Relaxed structures from a DFT study of an adlayer of atomic F on Si-terminated C49-TiSi2(021) (axes a < c < b)

They can include metastable forms and reference structures, such as a clean host or a free molecule. Learned potentials proposed many of the starting structures, and made any amorphous part.

A slab (F30Si60Ti30), relaxed in rev-vdW-DF2 with the first 50 atoms held:
120
Lattice="11.7086 0 0 -1.6479 11.592 0 0 0 25" pbc="T T F"
Si 1.822 2.099 6
Si 10.859 4.418 6
Si 8.188 6.736 6
Si 5.517 9.055 6
Si 2.845 11.373 6
Si 8.806 2.053 6.371
Si 6.135 4.371 6.371
Si 3.464 6.689 6.371
Si 0.793 9.008 6.371
Si 9.83 11.326 6.371
Ti 7.108 0.096 7.026
Ti 4.437 2.414 7.026
Ti 1.766 4.732 7.026
Ti -0.906 7.051 7.026
Ti 8.132 9.369 7.026
Ti 11.299 2.226 7.299
Ti 8.627 4.544 7.299
Ti 5.956 6.863 7.299
Ti 3.285 9.181 7.299
Ti 0.614 11.499 7.299
Si 9.6 0.269 7.954
Si 6.929 2.587 7.954
Si 4.258 4.906 7.954
Si 1.586 7.224 7.954
Si -1.085 9.543 7.954
Si 4.876 0.222 8.325
Si 2.205 2.541 8.325
Si -0.466 4.859 8.325
Si 8.571 7.177 8.325
Si 5.9 9.496 8.325
Si 0.732 0.844 9.162
Si 9.77 3.162 9.162
Si 7.098 5.481 9.162
Si 4.427 7.799 9.162
Si 1.756 10.117 9.162
Si 7.717 0.797 9.533
Si 5.045 3.115 9.533
Si 2.374 5.434 9.533
Si -0.297 7.752 9.533
Si 8.74 10.07 9.533
Ti 3.347 1.158 10.188
Ti 0.676 3.477 10.188
Ti 9.713 5.795 10.188
Ti 7.042 8.114 10.188
Ti 4.371 10.432 10.188
Ti 10.209 0.97 10.46
Ti 7.538 3.289 10.46
Ti 4.866 5.607 10.46
Ti 2.195 7.926 10.46
Ti -0.476 10.244 10.46
Si 6.855 10.597 11.138
Si 5.832 1.318 11.166
Si 3.146 3.647 11.16
Si 0.462 5.952 11.208
Si 9.541 8.276 11.178
Si 1.131 1.305 11.477
Si 7.49 5.945 11.51
Si 4.8 8.242 11.474
Si 10.188 3.628 11.574
Si 2.145 10.537 11.58
Si 6.052 4.292 12.418
Si 3.298 6.595 12.395
Si 9.805 11.201 12.404
Si 8.721 1.968 12.458
Si 3.945 1.874 12.659
Si 1.249 4.099 12.692
Si 10.23 6.467 12.72
Si 7.625 8.803 12.655
Si 0.783 8.944 12.7
Si 4.995 11.135 12.688
Ti 11.294 2.068 13.343
Ti 8.509 4.468 13.307
Ti 5.852 6.857 13.276
Ti 0.551 11.58 13.349
Ti 3.378 9.06 13.379
Ti 7.533 11.3 13.505
Ti 6.363 2.05 13.588
Ti 3.805 4.354 13.568
Ti 1.001 6.488 13.685
Ti 10.095 9.038 13.672
F 1.468 1.781 14.661
F 7.487 6.507 14.693
F 5.399 8.536 14.68
F 3.415 0.201 14.967
F 10.438 0.7 15.017
F 9.488 4.867 15.034
F 4.735 6.061 15
F 3.584 10.307 15.005
F 7.55 3.146 15.149
F 11.049 3.152 15.096
Si 8.69 7.638 15.248
Si 5.092 0.399 15.312
Si 2.546 3.033 15.335
Si -0.479 4.847 15.293
Si 6.423 9.814 15.281
Si 3.062 6.275 15.43
F 3.117 7.937 15.353
Si 9.579 10.773 15.544
F 0.649 7.286 15.762
Si -0.135 8.787 15.822
Si 5.974 3.509 15.865
F 7.338 8.508 16.088
F 1.185 9.655 16.096
F -0.831 11.51 16.164
F 1.435 3.733 16.295
F 3.275 2.168 16.482
F 6.359 4.947 16.46
F 9.066 6.869 16.593
F 5.636 10.178 16.62
F 5.064 0.236 16.892
F -0.617 5.037 16.871
F 8.681 10.596 16.875
F 8.497 1.222 16.994
F 3.163 6.019 16.997
F 6.019 2.641 17.205
F -0.784 8.709 17.288
F 10.768 1.903 17.953
F 8.77 3.507 18.114
Si 9.212 2 18.171
F 8.816 1.36 19.547
